Relaxed surfaces of Au2Pd5O8 (P21/c)

Miller indices refer to the conventional cell with roughly a = 6.9 Å, b = 8.6 Å, c = 6.9 Å, beta = 102.3°. A slab's termination, or an adsorbate's site, needn't be the most stable one. Unless it was free, the lattice is the bulk crystal's, which may come from another functional.

A (100) slab (8 Au, 32 O and 20 Pd atoms), relaxed in r2SCAN:
60
Lattice="6.8879 0 0 0 8.6112 0 0 0 27.7022" pbc="T T F"
O 5.603 5.536 7.182
O 1.72 3.295 7.331
Pd 0.288 4.524 7.393
Au 1.495 6.649 8.653
O 6.593 7.621 8.736
Au 4.932 6.423 8.772
O 3.157 1.087 8.854
Pd 4.853 2.018 8.897
Pd 1.476 2.229 8.897
O 6.545 3.142 8.925
O 3.151 5.467 8.876
Pd 6.203 0.01 10.456
O 1.055 1.058 10.532
O 4.439 3.225 10.541
Pd 2.721 4.313 10.535
O 4.489 7.522 10.464
Pd 2.763 8.587 10.461
Pd 6.198 4.227 10.593
O 1.001 5.255 10.65
O 5.819 1.057 12.161
Au 4.082 2.091 12.222
Au 0.64 2.157 12.236
O 2.377 3.184 12.207
O 5.823 5.351 12.239
Pd 0.683 6.377 12.247
Pd 4.116 6.437 12.187
O 2.397 7.48 12.156
O 3.714 5.358 13.827
O 0.303 7.527 13.827
Pd 2.005 8.575 13.824
O 3.69 1.052 13.875
O 0.213 3.222 13.875
Pd 5.4 4.27 13.878
O 1.581 1.046 15.463
Pd 3.288 2.132 15.515
Pd 6.721 2.071 15.455
O 5.007 3.174 15.546
O 1.585 5.362 15.541
Au 3.323 6.397 15.481
Au 6.764 6.463 15.466
O 5.027 7.49 15.496
O 6.403 0.949 17.052
Pd 1.207 8.532 17.109
Pd 4.684 0.008 17.167
O 2.916 3.217 17.239
Pd 1.201 4.315 17.246
Pd 4.641 4.281 17.241
O 6.349 5.363 17.17
O 2.966 7.53 17.162
O 4.254 1.161 18.826
O 4.248 5.393 18.848
Pd 2.551 6.324 18.805
Pd 5.929 6.535 18.805
O 0.859 7.447 18.777
Au 2.472 2.118 18.93
Au 5.91 2.344 19.049
O 0.812 3.315 18.966
Pd 0.229 0.218 20.309
O 5.685 7.6 20.371
O 1.801 1.23 20.52

A (100) slab (8 Au, 32 O and 20 Pd atoms), relaxed in r2SCAN with the first 30 atoms held:
60
Lattice="6.8879 0 0 0 8.6112 0 0 0 26.0481" pbc="T T F"
Pd 2.712 0 10.502
Pd 6.156 0 10.502
O 0.991 1.079 10.512
O 4.435 3.227 10.512
Pd 2.712 4.306 10.502
Pd 6.156 4.306 10.502
O 0.989 5.385 10.492
O 4.433 7.532 10.492
O 5.799 1.089 12.176
Au 4.063 2.117 12.21
Au 0.619 2.189 12.21
O 2.356 3.216 12.176
O 5.822 5.386 12.188
Pd 0.661 6.444 12.209
Pd 4.105 6.472 12.209
O 2.378 7.531 12.188
O 3.739 5.389 13.838
O 0.295 7.528 13.838
Pd 1.98 0 13.851
O 3.665 1.083 13.864
O 0.221 3.222 13.864
Pd 5.424 4.306 13.851
O 1.582 1.08 15.514
Pd 6.744 2.139 15.493
Pd 3.3 2.167 15.493
O 5.026 3.225 15.514
O 1.605 5.395 15.526
Au 3.342 6.422 15.492
Au 6.786 6.495 15.492
O 5.049 7.522 15.526
O 4.941 1.204 7.137
O 1.497 3.102 7.137
O 5.482 5.537 7.137
O 2.038 7.379 7.137
Pd 0.071 4.355 7.21
Pd 3.515 8.562 7.21
O 2.998 1.078 8.827
Pd 4.73 2.136 8.789
Pd 1.286 2.169 8.789
O 6.442 3.227 8.827
O 3.134 5.381 8.832
Au 4.884 6.413 8.777
Au 1.44 6.504 8.777
O 6.578 7.536 8.832
O 6.396 0.999 17.109
O 2.952 3.307 17.109
Pd 4.689 0.007 17.223
Pd 1.245 4.299 17.223
Pd 4.636 4.347 17.19
O 6.401 5.362 17.173
O 2.957 7.555 17.173
Pd 1.193 8.57 17.19
O 4.215 5.473 18.801
Pd 2.453 6.316 18.758
Pd 5.897 6.601 18.758
O 0.771 7.444 18.801
O 4.304 1.083 18.911
O 0.86 3.223 18.911
Au 2.485 1.959 18.977
Au 5.928 2.347 18.977

A (110) slab (8 Au, 32 O and 20 Pd atoms), relaxed in r2SCAN with the first 30 atoms held:
60
Lattice="6.8879 0 0 1.4637 10.9094 0 0 0 23.5562" pbc="T T F"
O 4.532 0.545 9.801
O 3.223 3.265 9.778
O 1.839 6.001 9.8
O 7.362 8.709 9.799
Au 2.825 1.434 10.449
Au 6.269 1.377 10.405
Pd 4.908 4.112 10.454
Au 3.546 6.848 10.503
Au 6.99 6.79 10.458
Pd 2.196 9.567 10.454
Pd 5.639 9.567 10.454
O 1.088 2.224 11.107
O 6.592 4.959 11.129
O 5.283 7.679 11.106
O 3.917 10.425 11.108
O 5.897 1.211 12.427
O 4.509 3.944 12.429
O 3.148 6.648 12.442
O 1.862 9.384 12.448
Pd 0.732 2.056 13.097
Pd 4.176 2.056 13.097
Pd 2.783 4.792 13.063
Pd 6.227 4.814 13.08
Pd 1.464 7.511 13.097
Pd 3.588 10.207 13.114
Pd 7.032 10.229 13.131
O 1.066 5.637 13.746
O 3.842 0.168 13.765
O 2.455 2.902 13.767
O 6.667 8.374 13.752
O 4.519 10.709 7.133
O 1.899 2.614 7.231
O 7.396 5.346 7.178
O 6.02 8.056 7.165
Pd 1.522 0.716 7.844
Pd 3.535 3.442 7.822
Pd 2.144 6.158 7.796
Pd 5.7 6.193 7.836
Pd 7.688 8.828 7.762
Pd 4.312 8.936 7.839
Pd 7.104 3.486 7.894
O 6.729 1.612 8.473
O 5.314 4.297 8.468
O 3.93 7.008 8.476
O 2.526 9.718 8.455
O 0.334 1.957 15.123
O 5.913 4.585 15.132
O 3.237 9.994 15.076
O 4.553 7.294 15.181
Pd 3.407 0.075 15.764
Au 5.454 2.675 15.788
Pd 0.8 5.416 15.789
Pd 4.151 5.425 15.791
Au 2.81 8.146 15.757
Au 6.341 8.058 15.769
Au 1.999 2.775 16.023
O 2.445 6.257 16.432
O 4.91 0.944 16.486
O 3.787 3.577 16.546
O 7.989 8.802 16.456

A (011) slab (8 Au, 32 O and 20 Pd atoms), relaxed in r2SCAN with the first 30 atoms held:
60
Lattice="6.856 0 0 -1.4705 10.9285 0 0 0 23.6102" pbc="T T F"
O 1.717 0.853 9.805
O 3.051 3.576 9.819
O 4.404 6.328 9.819
O -1.082 9.018 9.798
Pd 3.428 0 10.483
Au 1.312 2.702 10.504
Pd 4.798 2.769 10.508
Pd 2.693 5.464 10.483
Pd 0.588 8.159 10.458
Au 4.073 8.226 10.462
O 0.981 4.6 11.147
O 2.335 7.352 11.147
O 6.468 1.91 11.168
O 3.669 10.076 11.161
O 0.239 8.366 12.442
O 3.07 0.188 12.475
O 4.411 2.944 12.496
O 5.732 5.667 12.502
Pd 2.693 2.072 13.134
Pd 6.121 2.072 13.134
Au 0.577 4.831 13.11
Pd 1.957 7.536 13.134
Pd 5.385 7.536 13.134
Pd -0.148 10.253 13.092
Pd 4.063 4.819 13.176
Au 3.338 10.241 13.158
O 0.974 1.199 13.773
O 2.316 3.956 13.793
O 3.676 6.706 13.826
O 5.039 9.405 13.766
O 0.343 1.483 7.099
O 1.774 4.204 7.114
O 3.099 6.96 7.165
O 4.422 9.691 7.209
Au 2.045 0.64 7.659
Au 4.817 6.104 7.712
Pd 5.549 0.631 7.849
Pd 0.05 3.364 7.75
Pd 3.408 3.4 7.788
Pd 1.407 6.068 7.786
Pd 2.738 8.819 7.844
Pd -0.791 8.861 7.817
O -0.318 5.233 8.287
O 5.161 2.552 8.478
O 0.975 7.966 8.45
O 2.312 10.726 8.466
O 5.733 2.212 15.114
O 0.259 5.025 15.104
O 1.612 7.699 15.125
O 2.923 10.491 15.116
Au 3.969 1.454 15.737
Pd 1.176 9.618 15.703
Pd 0.587 1.351 15.762
Pd 1.93 4.064 15.81
Au -0.165 6.903 15.792
Pd 3.405 6.927 15.822
O 2.264 0.558 16.382
O 3.431 3.174 16.511
O 5.01 6.258 16.52
O -0.377 8.739 16.46

A (010) slab (8 Au, 32 O and 20 Pd atoms), relaxed in r2SCAN:
60
Lattice="6.856 0 0 -1.4705 6.7291 0 0 0 31.5303" pbc="T T F"
O 2.915 0.578 7.381
Au 1.201 1.427 7.531
Pd 4.608 1.529 7.53
O -0.483 2.325 7.648
O 4.294 3.405 8.244
O 2.027 4.943 8.361
Pd 6.028 3.482 9.209
Pd 1.974 6.614 9.235
Pd 2.664 3.434 9.294
O 3.095 1.669 10.344
O 0.92 3.348 10.352
O 5.745 5.007 10.457
O 3.619 6.657 10.511
Pd 1.332 1.65 11.403
Au 4.788 1.643 11.513
Pd 0.577 4.99 11.471
Au 4.075 5.009 11.511
O -0.34 1.632 12.515
O 0.249 6.7 12.524
O 4.393 3.312 12.567
O 2.312 5.006 12.563
Pd 2.675 3.318 13.63
Pd -1.461 6.723 13.604
Pd 1.949 6.695 13.624
O 5.146 0.002 14.695
O 3.043 1.639 14.707
O 0.959 3.312 14.707
O 5.726 5.058 14.682
Au 0.562 5.006 15.723
Au 1.298 1.641 15.808
Pd 4.792 1.686 15.767
Pd 4.056 5.051 15.763
O 6.462 1.694 16.848
O 4.411 3.367 16.835
O 2.307 5.003 16.823
O 0.224 6.677 16.823
Pd 2.684 3.331 17.906
Pd -0.726 3.358 17.926
Pd 1.94 6.683 17.901
O 3.048 1.641 18.967
O 0.984 3.335 19.007
O -1.075 4.996 19.015
O 3.658 6.677 18.964
Au 4.811 1.645 20.02
Au 4.052 5.007 20.017
Pd 1.312 1.626 20.059
Pd 0.596 5.015 20.128
O 4.354 3.292 21.019
O 6.48 1.643 21.073
O 2.36 5.034 21.187
O 0.185 6.712 21.178
Pd 3.399 0.07 22.236
Pd 6.763 0.117 22.321
Pd 2.709 3.249 22.296
O 2.762 1.579 23.169
O 5.03 0.041 23.287
O -1.219 5.69 23.882
Au 0.466 4.791 23.999
Pd 3.873 4.893 24
O 2.179 3.943 24.149
